Relaxed point defects in Ba4La2Ti3Nb2O18 (R-3m)

Each is one defect in a periodic cell, named by the atoms that it adds and removes. Nearby atoms may have rearranged, and its site needn't be the most stable one. Unless it was free, the lattice is the bulk crystal's, which may come from another functional.

Nb in place of one O atom (Ba12La6Nb7O53Ti9, charge +2, atomic moments summing to 1 μB), loosely relaxed in r2SCAN:
87
Lattice="-8.5016 4.9084 0 0 9.8168 0 -2.8339 -1.6361 -13.8605" pbc="T T T"
Ti -8.529 8.184 -13.783
Ti -11.26 13.056 -13.784
Ti -5.68 3.221 -13.604
Ba -2.811 1.577 -12.678
O -9.95 3.979 -12.663
O -4.249 4.028 -12.71
O -7.084 4.087 -12.687
O -8.524 6.484 -12.672
Ba -5.655 6.511 -12.699
O -2.809 6.481 -12.693
O -9.881 8.907 -12.683
Ba -8.502 11.4 -12.694
O -5.604 1.573 -12.613
O -7.162 8.901 -12.64
O -4.188 8.871 -12.619
Ti -8.477 4.938 -11.527
Ti -2.831 4.914 -11.528
Ti -5.641 9.802 -11.454
O -8.446 3.231 -10.518
O -2.912 3.232 -10.523
O -9.94 5.597 -10.468
O -4.233 5.656 -10.482
O -5.791 8.123 -10.519
O -9.914 10.509 -10.457
O -7.041 10.571 -10.452
O -4.237 0.629 -10.404
O -7.112 5.66 -10.436
La -8.427 8.29 -10.281
La -2.784 8.295 -10.295
La -5.663 3.372 -10.19
Nb -2.811 1.684 -9.119
Nb -5.665 6.613 -9.106
Nb -8.48 11.518 -9.117
O -9.831 7.452 -8.358
O -4.181 7.497 -8.379
O -7.023 2.52 -8.259
O -4.306 2.497 -8.305
O -5.651 4.886 -8.313
O -8.443 9.804 -8.308
O -9.966 12.359 -8.339
O -2.79 0.025 -8.224
O -7.114 7.418 -8.246
Ba -2.803 4.982 -7.976
Ba -8.49 4.988 -7.824
Ba -5.666 9.912 -7.775
Ba -5.602 3.383 -6.084
Ba -8.522 8.295 -6.094
Ba -2.833 8.381 -6.116
O -4.376 5.845 -5.879
O -1.302 5.931 -5.831
O -2.753 3.426 -5.654
O -7.225 5.826 -5.611
O -5.639 8.345 -5.603
O -8.275 13.232 -5.587
O -1.399 0.814 -5.475
O -7.073 10.464 -5.385
O -4.319 10.802 -5.438
Nb -5.758 6.672 -4.826
Nb -2.787 1.827 -4.667
Nb -8.418 11.609 -4.739
La -2.852 5.489 -4.225
La -8.498 5.047 -3.55
O -5.759 4.83 -3.459
O -4.25 7.322 -3.456
O -1.392 7.474 -3.501
La -5.524 9.944 -3.511
O -7.151 7.357 -3.431
O -2.977 9.752 -3.371
O -6.958 12.084 -3.329
O -1.428 2.212 -3.161
O -4.084 2.542 -3.188
O -9.114 9.622 -3.135
Ti -5.649 3.347 -2.302
Ti -2.833 8.256 -2.346
Nb -2.508 3.957 -2.182
Ti -8.376 8.089 -2.216
O -2.68 5.975 -1.386
O -7.115 4.034 -1.192
O -1.434 8.893 -1.198
O -5.62 11.229 -1.183
O -8.462 6.43 -1.096
Ba -5.594 6.49 -1.14
O -4.232 8.799 -1.146
O -7.13 8.956 -1.147
Ba -8.485 11.444 -1.135
O -4.323 3.954 -1.009
Ba -2.849 11.161 -0.91

Nb in place of one O atom (Ba12La6Nb7O53Ti9, charge +4, atomic moments summing to 0.6 μB), loosely relaxed in r2SCAN:
87
Lattice="-8.5016 4.9084 0 0 9.8168 0 -2.8339 -1.6361 -13.8605" pbc="T T T"
Ba -2.841 1.649 -12.813
Ba -8.526 11.455 -12.753
O -5.668 1.693 -12.694
O -7.106 4.044 -12.685
O -10.007 4.113 -12.665
O -4.346 4.088 -12.675
O -8.48 6.574 -12.669
Ba -5.67 6.561 -12.747
O -2.805 6.57 -12.703
O -7.139 9.001 -12.716
O -9.951 8.934 -12.567
O -4.247 8.998 -12.604
Ti -8.45 4.903 -11.633
Ti -2.823 4.975 -11.602
Ti -5.731 9.778 -11.583
O -4.205 5.962 -10.569
O -7.171 10.637 -10.578
O -8.605 3.307 -10.497
La -5.779 3.32 -10.549
O -7.036 5.568 -10.499
O -5.88 8.253 -10.47
O -4.453 0.915 -10.358
O -9.81 5.852 -10.427
O -10.01 10.616 -10.429
O -3.237 3.405 -10.318
La -2.755 7.999 -10.312
La -8.356 8.248 -10.303
Nb -2.848 1.659 -9.548
Nb -5.624 6.48 -9.144
Nb -8.429 11.472 -9.131
O -6.892 2.457 -8.386
O -5.485 4.776 -8.352
O -7.158 7.271 -8.323
O -4.21 7.439 -8.329
O -8.449 9.767 -8.316
O -9.908 12.313 -8.274
O -2.864 0.058 -8.227
O -10.018 7.488 -8.215
Ba -8.41 4.858 -7.888
Ba -5.721 9.712 -7.856
Ba -2.771 5.026 -7.841
Nb -2.791 1.638 -6.929
Ba -5.73 3.323 -5.987
Ba -2.814 8.114 -5.999
Ba -8.416 8.218 -6.012
O -1.381 0.84 -5.692
O -2.932 3.275 -5.704
O -4.232 10.656 -5.727
O -4.187 5.717 -5.561
O -6.992 10.666 -5.553
O -1.44 5.626 -5.475
O -7.129 5.701 -5.528
O -5.666 8.273 -5.507
O -8.554 13.154 -5.547
Nb -5.644 6.556 -4.725
Nb -8.471 11.463 -4.718
Nb -2.836 1.645 -4.395
La -8.366 4.851 -3.548
La -2.85 5.043 -3.543
La -5.716 9.79 -3.535
O -4.385 2.358 -3.395
O -1.423 2.589 -3.409
O -5.655 4.87 -3.382
O -2.814 9.751 -3.421
O -7.15 12.404 -3.354
O -7.129 7.339 -3.344
O -1.493 7.289 -3.347
O -4.235 7.355 -3.348
O -8.338 9.803 -3.347
Ti -2.804 8.127 -2.267
Ti -8.435 8.217 -2.301
Ti -5.703 3.31 -2.249
O -4.231 4.081 -1.212
O -7.135 4.162 -1.185
O -1.463 4.151 -1.196
O -8.561 6.518 -1.164
O -2.873 6.519 -1.167
O -1.421 9.018 -1.166
O -4.333 9.06 -1.204
O -5.742 11.418 -1.16
Ba -2.847 1.641 -1.072
Ba -5.662 6.546 -1.125
O -7.079 8.991 -1.132
Ba -8.501 11.471 -1.112
Ti -0.007 0.052 -0.005
Ti -2.797 4.877 -0.044
Ti -5.646 9.807 -0.027

Nb in place of one O atom (Ba12La6Nb7O53Ti9, charge +6, atomic moments summing to 0.7 μB), loosely relaxed in r2SCAN:
87
Lattice="-8.5016 4.9084 0 0 9.8168 0 -2.8339 -1.6361 -13.8605" pbc="T T T"
Ti -2.862 -1.554 -13.835
Ba -2.847 1.665 -12.863
O -5.676 1.708 -12.685
O -10.018 4.121 -12.676
O -7.115 4.055 -12.704
O -4.348 4.095 -12.674
O -8.484 6.588 -12.695
Ba -5.676 6.559 -12.746
O -2.822 6.586 -12.714
O -7.144 8.995 -12.701
Ba -8.541 11.461 -12.743
O -9.958 8.944 -12.591
O -4.254 9.016 -12.617
Ti -8.451 4.903 -11.641
Ti -2.833 5.005 -11.629
Ti -5.756 9.767 -11.571
La -5.825 3.337 -10.558
O -4.209 5.97 -10.577
O -7.186 10.615 -10.59
O -8.579 3.327 -10.496
O -7.059 5.603 -10.513
O -9.843 5.883 -10.504
O -5.841 8.258 -10.463
O -10.02 10.644 -10.452
O -4.485 0.928 -10.341
O -3.232 3.444 -10.319
La -2.743 7.984 -10.311
La -8.322 8.219 -10.316
Nb -2.879 1.697 -9.684
Nb -5.6 6.483 -9.136
Nb -8.438 11.434 -9.134
O -6.882 2.415 -8.4
O -5.474 4.759 -8.377
O -2.815 0.09 -8.287
O -7.145 7.269 -8.33
O -10.059 7.426 -8.255
O -4.194 7.437 -8.315
O -8.462 9.736 -8.318
O -9.89 12.317 -8.281
Ba -8.289 4.793 -7.92
Ba -2.75 5.015 -7.82
Ba -5.709 9.7 -7.839
Nb -2.575 1.484 -6.944
Ba -5.696 3.294 -5.987
Ba -2.807 8.049 -5.957
Ba -8.373 8.247 -5.978
O -2.889 3.097 -5.806
O -4.077 10.662 -5.822
O -1.345 0.862 -5.657
O -8.555 13.141 -5.563
O -1.411 5.598 -5.458
O -7.114 5.68 -5.55
O -4.164 5.657 -5.512
O -5.644 8.246 -5.497
O -6.932 10.675 -5.495
Nb -5.64 6.516 -4.724
Nb -8.453 11.464 -4.715
Nb -2.931 1.702 -4.243
La -8.354 4.835 -3.534
La -5.764 9.677 -3.455
O -4.47 2.36 -3.437
O -1.523 2.657 -3.416
La -2.815 5.126 -3.447
O -7.18 7.344 -3.373
O -1.53 7.307 -3.363
O -2.818 9.804 -3.448
O -5.688 4.89 -3.345
O -4.267 7.398 -3.334
O -8.346 9.809 -3.325
O -7.201 12.454 -3.326
Ti -8.441 8.226 -2.285
Ti -5.773 3.343 -2.191
Ti -2.817 8.136 -2.222
O -4.223 4.08 -1.226
O -7.136 4.173 -1.154
O -1.472 4.16 -1.194
O -8.589 6.528 -1.184
O -2.881 6.534 -1.18
O -7.072 8.984 -1.162
O -1.437 9.035 -1.186
O -4.329 9.089 -1.211
O -5.742 11.437 -1.155
Ba -5.675 6.552 -1.119
Ba -8.514 11.482 -1.109
Ba -2.865 1.651 -0.999
Ti -2.809 4.874 -0.017
Ti -5.661 9.819 -0.002

Nb in place of one La atom (Ba12La5Nb7O54Ti9, charge +2), relaxed in r2SCAN:
87
Lattice="-8.5016 4.9084 0 0 9.8168 0 -2.8339 -1.6361 -13.8605" pbc="T T T"
Ti -11.327 13.075 -13.839
Ba -2.821 1.602 -12.751
O -9.827 3.998 -12.848
O -2.952 6.509 -12.844
O -4.223 9.118 -12.845
O -5.781 1.638 -12.679
O -4.191 3.977 -12.682
O -7.016 4.186 -12.668
Ba -5.647 6.564 -12.747
Ba -8.529 11.454 -12.742
O -8.666 6.55 -12.53
O -7.01 8.844 -12.511
O -9.826 9.134 -12.528
Ti -8.468 4.821 -11.653
Ti -2.926 4.91 -11.653
Ti -5.599 9.874 -11.663
O -4.444 1.159 -10.514
O -8.104 3.272 -10.508
O -4.46 5.375 -10.519
La -5.671 3.262 -10.41
O -2.591 3.301 -10.446
O -10.35 4.864 -10.437
O -7.236 5.935 -10.448
La -8.5 8.184 -10.399
O -4.717 8.236 -10.435
O -7.187 10.418 -10.445
O -10.445 11.429 -10.429
Nb -2.834 8.174 -9.74
Nb -2.9 1.608 -9.188
Nb -5.626 6.492 -9.187
Nb -8.486 11.516 -9.186
O -9.738 7.067 -8.487
O -6.924 7.656 -8.465
O -8.839 9.805 -8.47
O -3.116 -0.135 -8.287
O -3.995 7.178 -8.3
O -9.89 12.586 -8.288
O -7.064 2.358 -8.201
O -4.18 2.516 -8.208
O -5.769 4.93 -8.207
Ba -8.445 4.902 -7.768
Ba -2.866 4.853 -7.81
Ba -5.695 9.865 -7.8
Ba -8.505 8.17 -6.155
Ba -5.672 3.277 -5.985
Ba -2.823 8.175 -5.978
O -1.465 0.667 -5.566
O -2.674 3.316 -5.582
O -1.515 5.81 -5.591
O -5.519 8.223 -5.599
O -7.13 10.443 -5.576
O -4.275 5.579 -5.541
O -7.219 5.865 -5.517
O -4.387 10.744 -5.514
O -8.337 13.132 -5.48
Nb -2.835 1.647 -4.734
Nb -5.658 6.567 -4.732
Nb -8.497 11.409 -4.731
La -2.827 4.909 -3.611
La -5.656 9.8 -3.586
La -8.508 4.909 -3.53
O -1.264 2.274 -3.393
O -4.124 2.718 -3.352
O -5.907 4.863 -3.386
O -4.123 7.186 -3.357
O -1.352 7.548 -3.378
O -6.962 7.646 -3.361
O -8.757 9.794 -3.357
O -3.096 9.779 -3.361
O -6.88 12.013 -3.362
Ti -5.703 3.293 -2.339
Ti -8.5 8.131 -2.341
Ti -2.79 8.198 -2.33
Ba -2.844 1.625 -1.164
O -7.164 4.012 -1.244
O -1.503 4.026 -1.156
O -8.401 6.522 -1.247
Ba -5.668 6.56 -1.161
O -1.437 9.093 -1.24
Ba -8.487 11.44 -1.162
O -4.272 4.194 -1.134
O -2.749 6.503 -1.145
O -4.335 8.949 -1.083
O -7.089 9.104 -1.083
O -5.569 11.407 -1.074
Ti -2.837 4.901 -0.137
Ti -5.668 9.816 -0.05

Nb in place of one Ti atom (Ba12La6Nb7O54Ti8, charge +1), loosely relaxed in r2SCAN:
87
Lattice="-8.5016 4.9084 0 0 9.8168 0 -2.8339 -1.6361 -13.8605" pbc="T T T"
Ti -5.667 3.272 -13.859
Nb -11.333 13.084 -13.857
O -5.665 1.671 -12.681
Ba -2.839 1.662 -12.725
O -9.924 4.086 -12.694
O -7.047 4.071 -12.672
O -4.277 4.072 -12.685
Ba -5.692 6.525 -12.723
O -8.495 6.581 -12.677
O -2.828 6.558 -12.681
O -9.884 8.975 -12.672
O -7.113 8.981 -12.686
O -4.234 8.99 -12.674
Ba -8.475 11.439 -12.726
Ti -8.48 4.92 -11.531
Ti -2.836 4.871 -11.527
Ti -5.694 9.829 -11.53
O -4.277 0.799 -10.478
O -8.527 3.298 -10.486
O -2.853 3.289 -10.48
O -9.902 5.705 -10.493
O -7.105 5.708 -10.475
O -4.226 5.718 -10.493
O -5.678 8.206 -10.489
O -9.944 10.616 -10.483
O -7.073 10.622 -10.487
La -5.664 3.264 -10.307
La -8.497 8.183 -10.296
La -2.829 8.172 -10.23
Nb -2.841 1.622 -9.128
Nb -5.661 6.542 -9.129
Nb -8.511 11.456 -9.128
O -2.824 -0.064 -8.285
O -7.029 2.483 -8.324
O -4.294 2.476 -8.289
O -5.659 4.848 -8.306
O -9.865 7.392 -8.329
O -7.129 7.386 -8.298
O -4.197 7.399 -8.305
O -8.497 9.76 -8.303
O -9.971 12.294 -8.278
Ba -8.49 4.904 -7.825
Ba -2.836 4.908 -7.812
Ba -5.669 9.814 -7.812
Ba -5.665 3.271 -6.05
Ba -8.494 8.182 -6.049
Ba -2.841 8.171 -6.036
O -1.361 0.792 -5.581
O -2.835 3.326 -5.558
O -7.137 5.688 -5.554
O -4.205 5.696 -5.562
O -5.673 8.236 -5.554
O -7.035 10.609 -5.569
O -8.509 13.149 -5.569
O -1.468 5.691 -5.53
O -4.303 10.601 -5.534
Nb -2.821 1.631 -4.733
Nb -5.669 6.541 -4.733
Nb -8.491 11.458 -4.733
La -8.497 4.907 -3.631
La -2.831 4.903 -3.565
La -5.67 9.816 -3.552
O -4.261 2.463 -3.373
O -1.39 2.473 -3.376
O -5.657 4.879 -3.369
O -7.107 7.369 -3.367
O -4.228 7.375 -3.383
O -1.43 7.382 -3.365
O -8.481 9.797 -3.376
O -2.805 9.789 -3.374
O -7.055 12.285 -3.38
Ti -5.635 3.255 -2.329
Ti -8.495 8.207 -2.327
Ti -2.855 8.165 -2.329
O -7.103 4.1 -1.189
O -4.219 4.105 -1.173
O -1.453 4.112 -1.187
O -8.506 6.531 -1.179
O -2.837 6.507 -1.179
O -7.055 9.014 -1.171
O -4.286 9.016 -1.186
O -1.409 9.003 -1.169
O -5.669 11.416 -1.178
Ba -2.859 1.646 -1.13
Ba -5.638 6.561 -1.131
Ba -8.494 11.42 -1.13
Ti -5.665 9.815 0.001

O in place of one Ti atom (Ba12La6Nb6O55Ti8, charge +2), loosely relaxed in r2SCAN:
87
Lattice="-8.5016 4.9084 0 0 9.8168 0 -2.8339 -1.6361 -13.8605" pbc="T T T"
O -4.042 8.752 -12.886
Ba -2.804 1.516 -12.803
O -4.15 4.084 -12.787
Ba -8.503 11.515 -12.823
O -5.59 1.637 -12.669
O -6.916 4.067 -12.655
Ba -5.736 6.505 -12.694
O -9.817 9.025 -12.667
O -7.015 9.02 -12.664
O -9.762 4.169 -12.596
O -8.473 6.618 -12.616
O -2.441 6.575 -11.865
Ti -8.552 4.909 -11.554
Ti -2.963 4.657 -11.533
Ti -5.806 9.896 -11.489
O -10.208 10.935 -10.67
O -4.135 0.7 -10.587
O -5.423 8.187 -10.585
O -2.589 3.181 -10.524
O -8.285 3.275 -10.453
O -7.081 5.837 -10.474
O -4.363 5.321 -10.418
O -7.032 10.636 -10.419
La -5.824 3.343 -10.277
O -9.84 5.644 -10.344
La -8.562 7.997 -10.335
La -2.957 8.335 -10.193
Nb -2.885 1.623 -9.096
Nb -5.727 6.523 -9.116
Nb -8.539 11.574 -9.11
O -8.827 9.768 -8.63
O -4.386 2.547 -8.44
O -4.186 7.321 -8.346
O -7.12 7.528 -8.338
O -9.978 12.403 -8.272
O -2.973 -0.006 -8.166
O -7.096 2.379 -8.156
O -5.848 4.889 -8.207
O -9.926 7.331 -8.231
Ba -2.917 4.904 -7.831
Ba -5.724 9.804 -7.782
Ba -8.576 4.954 -7.747
Ba -8.59 8.195 -6.071
Ba -5.725 3.243 -6.035
Ba -2.902 8.155 -6.03
O -2.976 3.251 -5.699
O -7.168 10.577 -5.661
O -4.265 5.734 -5.632
O -5.796 8.211 -5.554
O -8.594 13.115 -5.601
O -1.379 0.804 -5.505
O -7.193 5.623 -5.516
O -1.553 5.647 -5.414
O -4.358 10.509 -5.445
Nb -5.742 6.5 -4.758
Nb -2.893 1.642 -4.739
Nb -8.549 11.463 -4.733
La -3.005 4.797 -3.602
La -8.61 4.853 -3.555
La -5.815 9.815 -3.574
O -1.412 2.762 -3.546
O -4.193 7.444 -3.471
O -6.912 12.241 -3.542
O -5.486 4.911 -3.382
O -4.103 2.498 -3.334
O -7.082 7.411 -3.345
O -8.286 9.902 -3.299
O -1.28 7.53 -3.237
O -2.598 9.833 -3.237
Ti -2.968 8.127 -2.367
Ti -8.604 8.271 -2.383
Ti -5.711 3.244 -2.348
O -8.454 6.491 -1.55
O -6.961 3.959 -1.308
O -1.37 4.083 -1.168
O -2.787 6.523 -1.201
O -5.596 11.354 -1.227
Ba -2.859 1.644 -1.14
O -4.133 4.112 -1.146
Ba -5.782 6.468 -1.104
O -6.991 9.014 -1.11
O -4.191 8.961 -1.15
Ba -8.442 11.489 -1.122
O -1.219 9.095 -0.862
O -0.483 9.953 -0.102
Ti -2.87 4.911 -0.046
Ti -5.707 9.813 -0.015

O in place of one Ti atom (Ba12La6Nb6O55Ti8, charge +1, atomic moments summing to 0.9 μB), loosely relaxed in r2SCAN:
87
Lattice="-8.5016 4.9084 0 0 9.8168 0 -2.8339 -1.6361 -13.8605" pbc="T T T"
O -3.303 7.954 -13.715
Ba -2.813 1.475 -12.836
O -4.149 4.089 -12.803
O -4.015 8.677 -12.789
Ba -8.511 11.517 -12.829
O -5.583 1.631 -12.67
Ba -5.765 6.495 -12.687
O -9.825 9.041 -12.665
O -7.021 9.019 -12.661
O -6.921 4.072 -12.622
O -9.758 4.154 -12.613
O -8.48 6.621 -12.606
O -10.889 11.464 -11.776
Ti -8.547 4.895 -11.574
Ti -2.95 4.639 -11.55
Ti -5.816 9.891 -11.48
O -4.13 0.663 -10.587
O -5.472 8.187 -10.551
O -10.183 10.865 -10.597
O -2.599 3.162 -10.539
O -7.094 5.826 -10.456
O -8.324 3.262 -10.445
O -4.372 5.317 -10.432
O -7.025 10.659 -10.413
La -5.842 3.352 -10.289
O -9.853 5.628 -10.346
La -8.572 7.983 -10.341
La -2.959 8.33 -10.188
Nb -2.882 1.62 -9.107
Nb -5.727 6.522 -9.112
Nb -8.545 11.572 -9.094
O -8.8 9.763 -8.606
O -4.387 2.541 -8.458
O -4.171 7.311 -8.362
O -7.127 7.511 -8.325
O -2.977 -0.006 -8.167
O -7.096 2.397 -8.152
O -5.844 4.891 -8.194
O -9.927 7.333 -8.238
O -9.973 12.404 -8.24
Ba -2.923 4.912 -7.834
Ba -5.722 9.818 -7.802
Ba -8.57 4.941 -7.727
Ba -8.581 8.198 -6.083
Ba -5.721 3.263 -6.033
Ba -2.891 8.164 -6.033
O -2.963 3.247 -5.729
O -5.699 8.191 -5.695
O -7.18 10.554 -5.697
O -4.259 5.711 -5.624
O -1.412 0.764 -5.529
O -7.225 5.684 -5.476
O -8.551 13.136 -5.547
O -1.558 5.673 -5.446
O -4.385 10.545 -5.415
Nb -5.73 6.553 -4.784
Nb -2.885 1.651 -4.746
Nb -8.537 11.434 -4.734
O -1.343 2.749 -3.63
La -2.977 4.805 -3.609
La -5.853 9.788 -3.59
O -6.842 12.239 -3.589
La -8.628 4.86 -3.519
O -4.153 7.459 -3.514
O -5.473 4.935 -3.385
O -6.943 7.586 -3.397
O -4.026 2.58 -3.316
O -8.298 9.978 -3.299
O -1.279 7.565 -3.232
O -2.598 9.854 -3.216
Ti -5.703 3.264 -2.381
Ti -2.967 8.131 -2.373
Ti -8.568 8.185 -2.39
O -8.562 6.617 -1.506
O -7.008 3.972 -1.388
O -1.446 4.138 -1.232
O -2.829 6.546 -1.203
O -4.23 8.964 -1.161
O -5.609 11.366 -1.232
Ba -2.838 1.646 -1.12
O -4.18 4.128 -1.116
Ba -5.825 6.46 -1.126
O -7.018 9.033 -1.089
Ba -8.457 11.477 -1.141
O -1.26 9.104 -0.841
Ti -2.862 4.906 -0.088
Ti -5.708 9.822 -0.047
